Relaxed point defects in AcTaO4 (I41/a)

Each is one defect in a periodic cell, named by the atoms that it adds and removes. Nearby atoms may have rearranged, and its site needn't be the most stable one. Unless it was free, the lattice is the bulk crystal's, which may come from another functional.

W in place of one Ta atom (Ac10O40Ta9W, charge -1), loosely relaxed in r2SCAN:
60
Lattice="-8.2835 -2.7612 6.0205 -8.2835 -2.7612 -6.0205 2.7612 -8.2835 6.0205" pbc="T T T"
O -7.829 -3.119 -3.913
O -6.334 -5.473 -2.588
O -4.732 -2.68 -2.533
Ta -5.538 -6.844 -1.598
Ac -8.28 -4.143 -1.534
O -6.969 -7.614 -0.712
O -9.696 -6.06 -0.5
O -4.226 -6.122 -0.47
O -4.181 -3.272 0.444
O -9.823 -8.791 0.456
O -12.26 -5.031 0.456
O -6.833 -4.979 0.482
O -9.684 -3.308 0.535
O -7.256 -10.116 0.92
O -3.79 -9.217 0.903
Ac -8.217 -7.002 1.439
Ac -13.86 -6.822 1.438
Ta -11.07 -9.657 1.536
W -5.519 -9.671 1.509
Ta -11.007 -4.167 1.534
Ta -5.501 -4.12 1.478
Ac -2.845 -6.973 1.581
Ac -2.666 -1.331 1.578
O -5.967 -7.936 2.104
O -10.213 -10.991 2.531
O -6.361 -2.801 2.482
O -11.916 -8.337 2.571
O -10.163 -5.488 2.568
O -4.638 -5.37 2.556
O -0.871 -2.928 2.561
O -7.464 -5.596 3.436
O -12.966 -11.004 3.512
O -9.065 -8.386 3.488
O -1.905 -5.493 3.523
O -3.603 -2.809 3.521
O -7.58 -11.133 3.729
O -3.456 -8.223 3.729
Ta -8.252 -4.215 4.418
Ac -11.036 -6.909 4.518
Ac -5.512 -6.922 4.481
Ta -2.755 -4.151 4.522
Ac -11.045 -12.438 4.553
Ta -8.342 -9.698 4.616
Ta -2.687 -9.652 4.619
Ac 0.014 -6.911 4.554
O -6.819 -3.453 5.307
O -4.085 -10.508 5.528
O -6.942 -8.844 5.52
O -4.101 -5 5.519
O -9.565 -4.93 5.548
O -9.717 -10.488 5.606
O -1.311 -8.856 5.603
O -9.615 -7.784 6.47
O -6.959 -6.091 6.507
O -4.108 -7.756 6.556
Ac -5.517 -9.674 7.528
Ta -8.293 -6.943 7.505
O -7.436 -8.269 8.502
O -9.1 -11.118 8.552
O -6.346 -11.099 9.533

W in place of one Ta atom (Ac10O40Ta9W, charge -3), loosely relaxed in r2SCAN:
60
Lattice="-8.2835 -2.7612 6.0205 -8.2835 -2.7612 -6.0205 2.7612 -8.2835 6.0205" pbc="T T T"
O -7.74 -3.055 -3.787
O -6.317 -5.486 -2.534
O -4.658 -2.745 -2.362
Ta -5.599 -6.943 -1.59
Ac -8.262 -4.127 -1.493
O -4.227 -6.195 -0.573
O -6.888 -7.728 -0.525
O -9.603 -6.027 -0.469
O -6.602 -2.495 -0.234
O -9.571 -8.761 0.489
O -6.906 -5.016 0.482
O -12.222 -4.939 0.502
O -3.995 -3.335 0.534
O -3.74 -9.003 0.942
Ta -5.586 -3.96 1.344
Ac -2.682 -1.309 1.414
Ac -13.716 -6.813 1.516
Ac -2.811 -6.765 1.524
Ac -8.163 -6.921 1.586
Ta -10.953 -4.09 1.582
O -11.818 -8.494 2.347
O -10.256 -11.026 2.413
W -4.782 -9.542 2.432
O -4.843 -5.317 2.414
O -10.273 -5.596 2.475
O -6.311 -2.697 2.5
O -0.9 -2.857 2.556
O -6.275 -8.316 2.714
O -9.064 -8.326 3.539
O -3.689 -7.947 3.505
O -1.946 -5.379 3.497
O -13.046 -11.153 3.581
O -7.479 -10.988 3.567
O -3.548 -2.681 3.587
O -7.666 -5.431 3.653
Ta -3.019 -9.674 4.399
Ac -11.019 -6.98 4.486
Ac -0.043 -6.932 4.482
Ac -5.624 -6.705 4.524
Ta -2.694 -4.033 4.545
Ac -11.022 -12.387 4.577
Ta -8.246 -9.626 4.586
Ta -8.477 -4.001 4.692
O -6.857 -3.32 5.378
O -9.659 -10.439 5.49
O -4.007 -4.919 5.546
O -6.981 -8.727 5.648
O -1.772 -8.505 5.552
O -9.514 -5.33 5.679
O 1.389 -8.302 5.835
O -6.976 -11.515 6.452
O -9.551 -7.851 6.504
O -4.255 -7.769 6.453
O -6.877 -5.95 6.628
Ta -2.704 -7.024 7.261
Ac -5.517 -9.653 7.515
Ta -8.296 -6.834 7.467
O -9.194 -11.066 8.508
O -7.407 -8.084 8.561
O -6.513 -11.319 9.239

W in place of one Ta atom (Ac10O40Ta9W, charge -2, atomic moments summing to 0.8 μB), loosely relaxed in r2SCAN:
60
Lattice="-8.2835 -2.7612 6.0205 -8.2835 -2.7612 -6.0205 2.7612 -8.2835 6.0205" pbc="T T T"
O -7.802 -3.043 -3.81
O -6.316 -5.463 -2.507
O -4.673 -2.734 -2.403
Ta -5.573 -6.903 -1.561
Ac -8.298 -4.156 -1.512
O -6.878 -7.697 -0.518
O -4.212 -6.172 -0.516
O -9.603 -6.048 -0.469
O -6.739 -2.358 -0.346
O -9.614 -8.778 0.49
O -6.884 -4.963 0.499
O -12.22 -4.943 0.499
O -4.052 -3.319 0.513
O -3.729 -9.035 0.929
Ta -11.027 -9.698 1.344
Ta -5.547 -4.013 1.423
Ac -2.681 -1.302 1.414
Ac -13.749 -6.801 1.508
Ac -2.75 -6.783 1.525
Ac -8.182 -6.902 1.585
Ta -10.951 -4.094 1.577
O -10.259 -11.009 2.412
W -4.815 -9.525 2.365
O -11.866 -8.44 2.456
O -10.264 -5.59 2.487
O -4.794 -5.348 2.483
O -6.3 -2.676 2.468
O -0.917 -2.876 2.55
O -6.287 -8.362 2.721
O -9.081 -8.338 3.508
O -3.723 -8.039 3.495
O -1.971 -5.426 3.533
O -13.046 -11.108 3.578
O -7.509 -11.008 3.572
O -7.643 -5.429 3.642
O -3.563 -2.736 3.577
Ta -2.945 -9.673 4.433
Ac -11 -12.387 4.545
Ac -11.007 -6.969 4.501
Ac -0.006 -6.911 4.471
Ac -5.629 -6.685 4.546
Ta -8.256 -9.627 4.574
Ta -2.706 -4.065 4.565
Ta -8.465 -4 4.697
O -6.846 -3.314 5.361
O -9.659 -10.447 5.493
O -1.654 -8.626 5.462
O -6.943 -8.741 5.593
O -4.009 -4.936 5.601
O -9.444 -5.358 5.73
O 1.398 -8.318 5.828
O -6.969 -11.525 6.457
O -9.56 -7.874 6.459
O -4.188 -7.737 6.458
O -6.843 -5.954 6.631
Ta -8.322 -6.809 7.412
Ac -5.539 -9.631 7.523
O -9.187 -11.068 8.512
O -7.468 -8.092 8.496
O -6.494 -11.309 9.248
